Relaxed surfaces of NaN11Ti4Sc2Nb4 (P-3m1)

Miller indices refer to the conventional cell with roughly a = 3.0 Å, c = 29.3 Å. A slab's termination, or an adsorbate's site, needn't be the most stable one. Unless it was free, the lattice is the bulk crystal's, which may come from another functional.

A (0001) slab with H2O added as an adsorbate (H2N44Na4Nb16OSc8Ti16), relaxed in r2SCAN with the first 46 atoms held:
91
Lattice="3.0215 5.2334 0 -3.0215 5.2334 0 0 0 44.1882" pbc="T T F"
Na 0 0.016 6.368
Na 0 5.25 6.368
N 0 1.726 7.991
N -1.511 4.373 7.95
N 1.511 4.373 7.95
N 0 6.959 7.991
Ti 0 3.465 8.836
Ti 0 8.698 8.836
Ti -1.511 6.115 8.897
Ti 1.511 6.115 8.897
N -1.511 2.616 10.227
N 1.511 2.616 10.227
N 0 5.232 10.246
N 0 10.466 10.246
Sc 0 1.744 11.515
Sc -1.511 4.359 11.503
Sc 1.511 4.359 11.503
Sc 0 6.977 11.515
N 0 3.488 12.867
N -1.511 6.105 12.866
N 1.511 6.105 12.866
N 0 8.721 12.867
Nb -1.511 2.616 14.184
Nb 1.511 2.616 14.184
Nb 0 5.232 14.183
Nb 0 10.466 14.183
N 0 3.488 15.627
N -1.511 6.105 15.627
N 1.511 6.105 15.627
N 0 8.721 15.627
Nb 0 0 17.042
Nb -1.511 2.616 17.043
Nb 1.511 2.616 17.043
Nb 0 5.233 17.042
N 0 3.489 18.393
N -1.511 6.105 18.393
N 1.511 6.105 18.393
N 0 8.722 18.393
Ti 0 1.744 19.668
Ti -1.511 4.361 19.668
Ti 1.511 4.361 19.668
Ti 0 6.978 19.668
N 0 0 20.844
N -1.511 2.617 20.844
N 1.511 2.617 20.844
N 0 5.233 20.844
Ti 0 3.489 22.014
Ti -1.511 6.106 22.014
Ti 1.511 6.106 22.014
Ti 0 8.722 22.014
N 0 1.745 23.301
N -1.511 4.361 23.3
N 1.511 4.361 23.3
N 0 6.978 23.301
Nb 0 0 24.645
Nb -1.511 2.617 24.645
Nb 1.511 2.617 24.645
Nb 0 5.234 24.645
N 0 1.744 26.069
N -1.511 4.361 26.069
N 1.511 4.361 26.069
N 0 6.978 26.07
Nb 0 0 27.504
Nb -1.51 2.617 27.505
Nb 1.51 2.617 27.505
Nb 0 5.233 27.504
N 0 1.745 28.829
N -1.51 4.361 28.828
N 1.51 4.361 28.828
N 0 6.978 28.827
Sc 0 3.489 30.167
Sc -1.511 6.106 30.156
Sc 1.511 6.106 30.156
Sc 0 8.725 30.161
N 0 0.002 31.469
N 0 5.235 31.466
N -1.508 7.85 31.457
N 1.508 7.85 31.457
Ti 0 1.734 32.805
Ti -1.513 4.379 32.825
Ti 1.513 4.379 32.825
Ti 0 6.983 32.761
N 0 3.483 33.744
N -1.509 6.118 33.72
N 1.509 6.118 33.72
N 0 8.716 33.725
Na -1.546 2.681 35.337
Na 1.546 2.681 35.337
H -0.724 5.789 35.311
H 0.724 5.789 35.311
O 0 5.931 35.993
